Relaxed structures: amorphous Fe55Y20B13Si12

A learned potential made each cell by melting and quenching, and DFT then relaxed it at 0 K.

A cell of the glass, with its volume free (B13Fe54Si12Y19), relaxed in r2SCAN:
98
Lattice="11.3339 0 0 0 11.3339 0 0 0 11.3339" pbc="T T T"
Fe 8.572 3.69 0.118
Fe 9.228 7.707 0.067
Fe 7.102 1.696 0.335
Fe 0.891 6.153 0.339
B 1.94 4.259 0.436
Fe 5.865 4.262 0.586
Y 7.131 9.876 0.75
Y 9.965 1.127 0.802
Y 4.451 7.3 0.752
Si 9.946 5.526 0.859
Fe 1.492 2.102 1.056
Fe 3.664 1.134 1.225
Fe 3.978 10.096 1.298
B 5.423 2.333 1.383
Fe 3.608 3.548 1.433
Fe 1.766 8.166 1.417
Fe 0.675 4.103 2.065
Fe 2.51 5.668 2.153
Fe 7.238 3.073 2.326
Fe 9.648 3.63 2.323
Y 10.241 8.982 2.271
Y 7.499 6.204 2.352
B 3.204 8.913 2.72
B 5.181 3.208 2.795
Fe 5.258 8.975 2.966
Y 1.596 10.998 3.175
Si 0.048 2.15 3.265
Y 5.37 0.454 3.423
Y 10.904 6.024 3.567
Fe 3.816 7.101 3.555
Fe 4.989 5.061 3.714
Fe 1.575 8.091 3.776
Y 8.695 1.249 3.988
Fe 7.56 9.509 4.024
Y 2.757 2.945 4.097
Fe 8.435 4.185 4.321
Fe 6.142 7.342 4.457
Fe 6.21 3.069 4.573
Fe 3.462 9.409 4.814
Fe 2.172 5.98 4.906
B 5.623 9.514 4.882
Fe 9.688 10.27 4.938
Fe 10.672 3.741 5.014
Fe 8.508 7.401 4.957
Fe 10.801 8.26 5.24
Si 6.749 5.292 5.581
Si 2.89 0.361 5.934
Fe 7.068 11.02 5.963
Si 1.679 8.227 6.12
B 6.61 8.776 6.093
Si 5.112 1.569 6.18
Fe 4.572 4.02 6.185
Y 0.087 1.495 6.323
Fe 9.233 5.233 6.33
Si 1.54 4.211 6.378
Y 4.398 7.119 6.447
Fe 0.246 6.215 6.495
Fe 4.855 10.463 6.486
Fe 8.478 9.264 6.663
B 9.179 11.323 6.672
Y 7.948 2.523 7.1
Si 9.643 7.375 7.145
Fe 2.904 2.451 7.213
B 10.744 4.082 7.167
Fe 7.313 7.027 7.188
Fe 2.751 9.901 7.456
B 6.079 0.381 7.7
Fe 6.057 4.95 7.872
Y 11.14 9.646 7.928
Fe 1.745 0.699 8.31
Fe 5.078 2.739 8.319
Fe 3.301 4.554 8.416
Fe 8.061 10.875 8.424
Fe 4.059 0.515 8.479
Fe 0.912 3.607 8.54
Y 5.704 9.236 8.817
Fe 10.02 0.659 9.007
Y 2.062 7.237 8.99
Fe 8.585 8.473 9.018
Fe 9.958 3.048 9.189
Si 4.697 6.43 9.223
Y 10.433 5.821 9.311
Fe 6.489 0.898 9.575
Fe 7.012 3.375 9.674
B 5.215 4.385 9.743
B 8.41 1.832 9.871
Si 0.47 1.705 10.038
Fe 2.607 2.705 10.144
B 1.639 4.82 10.104
Y 7.3 6.181 10.166
B 8.326 0.199 10.389
Fe 9.67 9.946 10.576
Fe 4.861 2.378 10.723
Y 1.883 10.618 10.708
Fe 3.605 4.953 10.839
Si 0.112 8.32 10.826
Si 4.784 11.275 10.793
Fe 11.3 3.781 11.115

A cell of the glass, with its volume free (B13Fe56Si12Y21), relaxed in r2SCAN:
102
Lattice="11.585 0 0 0 11.585 0 0 0 11.585" pbc="T T T"
Fe 10.54 6.194 0.207
Si 7.017 1.726 0.311
Fe 4.073 4.337 0.525
Y 7.151 5.101 0.521
Fe 9.048 9.605 0.525
Si 4.674 6.734 0.674
Fe 11.278 3.623 0.842
Y 4.146 1.523 1.047
Y 1.109 10.8 1.063
Fe 9.122 2.629 1.151
Fe 6.727 8.21 1.166
Y 4.368 9.576 1.157
Fe 6.664 11.042 1.24
Fe 8.862 0.307 1.492
Si 11.156 8.348 1.561
Fe 11.356 1.449 1.902
Fe 2.815 5.745 1.873
Si 9.573 4.746 2.048
Fe 0.314 5.64 2.347
B 8.026 9.887 2.306
Fe 1.736 3.099 2.455
Y 8.718 7.385 2.676
Fe 4.206 3.716 2.832
Fe 10.086 10.323 2.81
Y 7.137 2.649 3.085
Si 5.292 11.526 3.174
Fe 10.741 3.143 3.357
Y 2.023 8.088 3.353
Fe 6.346 9.35 3.453
Si 9.666 1.035 3.558
Y 5.246 6.607 3.577
Fe 7.619 11.423 3.783
B 0.601 4.359 3.987
Fe 2.566 4.843 3.971
B 8.496 9.566 3.981
Fe 3.837 1.645 4.073
Y 0.741 0.566 4.756
Y 9.718 5.216 4.939
Y 10.879 8.697 5.009
Fe 0.933 6.21 5.062
Fe 5.948 1.013 5.216
Fe 9.298 10.954 5.371
Fe 7.53 8.668 5.514
Y 4.038 10.257 5.548
Y 5.017 3.793 5.611
Si 3.168 5.865 5.982
Y 9.05 2.147 6.066
Fe 2.183 7.939 6.396
Y 0.945 3.912 6.597
B 10.867 10.877 6.65
Fe 8.573 6.931 6.86
Fe 1.256 10.048 6.971
Fe 4.426 1.438 7.11
Fe 11.438 6.949 7.094
Si 7.631 4.58 7.163
Fe 9.169 9.317 7.195
Fe 6.616 2.33 7.255
Y 5.512 6.741 7.315
Y 6.839 10.914 7.541
B 2.576 2.093 7.618
Fe 0.38 0.738 7.794
Fe 10.042 5.165 7.87
Fe 2.595 0.07 8.076
Fe 9.535 0.191 8.068
Fe 3.274 4.009 8.097
Fe 2.413 6.355 8.232
Si 10.606 2.61 8.331
Fe 11.033 9.911 8.479
Si 1.075 8.257 8.707
Fe 7.406 8.288 8.66
B 4.534 11.579 8.739
B 5.656 1.275 8.789
Fe 9.939 7.545 8.961
Y 3.945 9.046 9.021
Fe 7.813 6.02 9.098
Fe 7.779 1.617 9.199
Fe 1.383 2.588 9.205
Fe 8.782 3.783 9.264
B 1.824 4.726 9.43
Y 5.736 3.772 9.538
Fe 0.257 6.161 9.461
Fe 3.632 1.773 9.553
Si 9.059 9.793 9.618
Fe 1.326 10.322 9.774
B 1.666 0.722 9.979
Fe 11.284 4.042 10.033
B 9.662 5.552 10.058
Fe 3.724 5.771 10.158
B 3.026 3.622 10.299
Fe 5.953 7.204 10.323
Fe 5.699 0.128 10.503
Y 10.629 0.912 10.645
Fe 3.336 11.272 10.621
Fe 11.007 8.799 10.736
Si 6.714 9.475 10.727
Fe 8.04 11.482 10.714
B 8.3 2.905 10.914
Fe 8.533 7.535 10.957
B 9.597 4.066 11.215
Y 1.862 7.579 11.454
Fe 1.588 2.237 11.564
Fe 1.626 4.631 11.573

A cell of the glass, with its volume free (B13Fe54Si12Y19), relaxed in r2SCAN:
98
Lattice="11.2451 0 0 0 11.2451 0 0 0 11.2451" pbc="T T T"
Fe 0.029 0.761 0.047
Fe 0.575 5.646 0.122
Fe 3.792 7.402 0.091
Fe 5.95 0.122 0.335
Fe 6.391 2.603 0.297
Fe 9.85 7.038 0.395
B 4.346 1.733 0.701
B 0.007 8.676 0.852
Si 5.789 8.81 0.868
Fe 6.985 4.899 1.019
Fe 0.701 3.287 1.193
Si 7.88 1.175 1.413
Fe 7.663 7.136 1.375
B 1.281 1.31 1.711
B 1.676 8.537 1.744
Y 8.953 9.819 1.836
Fe 0.537 10.437 1.776
Fe 5.204 6.479 1.917
Fe 2.962 2.613 2.111
Fe 3.428 0.318 2.245
Fe 3.797 8.599 2.22
Fe 10.336 1.369 2.251
Fe 10.332 5.272 2.288
Y 2.346 5.74 2.267
B 10.125 3.317 2.39
Fe 5.202 4.021 2.43
Fe 11.239 7.522 2.415
Fe 5.654 1.665 2.51
Fe 8.019 3.233 2.506
Fe 5.744 10.634 2.608
B 2.256 9.872 2.675
Fe 7.211 5.416 3.362
Fe 9.127 7.059 3.35
Fe 1.433 0.402 3.611
Fe 8.054 1.014 3.711
B 3.94 7.343 3.843
Y 6.482 8.228 3.793
Fe 1.97 8.025 3.903
Si 3.527 3.88 4.212
Fe 4.949 5.682 4.227
Fe 3.654 1.569 4.282
Y 0.836 3.179 4.296
Fe 0.121 6.41 4.501
Y 10.875 9.348 4.631
Fe 10.294 0.866 4.709
Y 3.768 9.928 4.78
Fe 6.275 0.172 4.957
Y 6.176 3.117 5.169
Y 9.281 4.271 5.202
Fe 2.546 5.925 5.235
Fe 8.313 10.229 5.21
Si 8.687 7.518 5.649
Fe 6.717 6.055 5.823
Fe 4.285 7.338 5.956
Fe 8.226 1.379 6.115
Si 4.475 0.941 6.335
Fe 1.498 7.885 6.4
Si 4.531 5.121 6.498
B 9.846 11.104 6.474
Si 0.641 5.385 6.584
Y 1.476 0.201 6.67
Y 6.325 8.914 6.996
Si 10.263 1.923 7.175
Fe 9.46 9.036 7.297
B 0.25 9.216 7.379
Si 3.43 8.898 7.483
Fe 8.054 10.855 7.624
Fe 6.256 1.445 7.743
Y 2.953 2.991 7.682
Fe 8.103 3.085 7.885
Fe 5.788 3.886 8.02
Y 8.33 5.98 8.098
Fe 10.95 3.967 8.163
Fe 4.013 10.987 8.178
Fe 5.544 6.302 8.402
Fe 10.59 10.815 8.417
Y 2.739 6.3 8.612
Y 10.971 7.122 8.917
Fe 1.611 9.306 8.855
Fe 0.444 1.85 9.087
B 2.563 0.8 9.158
Si 6.021 10.757 9.26
Fe 4.877 8.518 9.441
B 6.484 2.607 9.487
B 1.089 11.243 9.604
Fe 4.677 1.482 9.849
Y 8.585 0.932 9.919
Si 1.269 3.886 10.01
Si 6.851 4.594 9.986
Y 8.006 8.815 10.003
Fe 11.019 9.741 10.469
Fe 6.05 6.764 10.717
B 8.063 6.16 10.783
Y 9.556 3.905 10.936
Fe 2.288 1.874 10.952
Y 4.104 4.323 10.977
Fe 1.476 7.821 10.995
Y 3.115 10.3 11.087

A cell of the glass, with its volume free (B13Fe56Si12Y21), relaxed in r2SCAN:
102
Lattice="11.5401 0 0 0 11.5401 0 0 0 11.5401" pbc="T T T"
Fe 4.72 9.968 0.065
B 10.493 3.688 0.187
Fe 5.825 7.734 0.323
Fe 0.562 5.178 0.495
B 11.395 10.614 0.527
B 6.429 4.447 0.597
Fe 0.656 0.99 0.741
Fe 2.13 3.464 0.84
Fe 8.451 3.893 0.797
Fe 4.419 4.22 0.878
Y 9.102 1.187 0.962
Fe 7.567 6.2 1.021
Y 3.018 6.894 1.009
Y 10.83 8.01 1.168
B 0.138 2.99 1.332
B 5.547 5.863 1.398
Fe 5.693 2.209 1.577
Y 2.476 10.571 1.736
B 4.969 8.882 1.79
Y 7.658 9.56 1.765
Fe 10.444 4.647 2.039
Fe 5.257 11.137 2.047
Fe 11.228 11.1 2.555
Fe 1.699 1.764 2.662
Si 3.584 3.3 2.791
Fe 6.02 7.357 2.945
Fe 1.17 4.086 2.954
Si 0.566 6.274 3.037
Y 6.816 4.291 3.225
B 9.305 11.379 3.237
Fe 4.141 1.126 3.463
Y 9.065 6.608 3.627
Fe 9.85 9.476 3.632
Fe 4.579 9.373 3.665
Y 10.289 2.444 3.884
Y 7.023 0.742 3.953
Y 3.692 5.988 4.116
Y 1.204 8.879 4.246
Si 1.022 0.403 4.448
Fe 4.946 3.197 4.784
B 5.377 7.957 4.889
Fe 3.201 11.067 5
Fe 6.632 6.255 5.403
Fe 10.526 8.114 5.503
Y 7.727 9.051 5.508
Y 2.511 2.879 5.574
Fe 5.36 10.294 5.701
Si 8.606 4.655 5.836
Y 0.012 5.334 5.909
Fe 3.572 8.623 5.93
Y 10.173 11.143 5.919
Fe 4.958 1.13 5.988
Fe 0.139 1.953 6.3
Fe 6.697 3.22 6.397
Fe 4.772 4.947 6.65
Fe 7.335 0.92 6.695
Fe 1.595 0.023 6.872
Si 2.899 6.386 6.855
Fe 9.074 6.854 6.894
Fe 9.363 2.508 6.981
Fe 5.24 7.348 6.964
B 4.725 2.935 7.088
B 9.967 8.685 7.329
B 7.227 7.499 7.548
Fe 3.714 10.377 7.494
B 5.618 11.417 7.525
Y 1.032 8.358 7.619
Fe 7.062 5.408 7.685
Fe 3.62 1.205 7.91
Fe 6.151 9.43 8.034
Si 11.281 3.427 8.157
Fe 10.979 1.067 8.316
Fe 9.406 4.922 8.343
Fe 5.771 1.736 8.451
Si 1.591 1.998 8.486
Si 7.662 3.101 8.59
Fe 10.675 10.159 8.627
Fe 8.442 8.765 8.68
Fe 5.43 4.031 8.852
B 8.356 6.624 8.947
Y 8.162 0.207 9.169
Y 2.593 4.714 9.29
Fe 6.418 7.245 9.416
Fe 10.336 7.398 9.386
Y 3.814 8.166 9.485
Fe 5.051 11.114 9.512
Fe 11.332 5.05 9.799
Y 1.975 11.015 9.78
Fe 9.547 3.047 9.96
Fe 7.493 4.983 10.151
Si 10.795 0.287 10.449
Si 1.044 7.009 10.394
Fe 6.752 9.549 10.447
Fe 0.209 9.223 10.49
Fe 0.406 2.663 10.599
Fe 5.225 5.643 10.741
Fe 9.519 9.78 10.786
Fe 6.759 2.725 10.866
Si 8.289 7.741 10.943
Y 3.803 1.746 11.026
Fe 9.577 5.651 11.166
Si 6.324 0.321 11.524
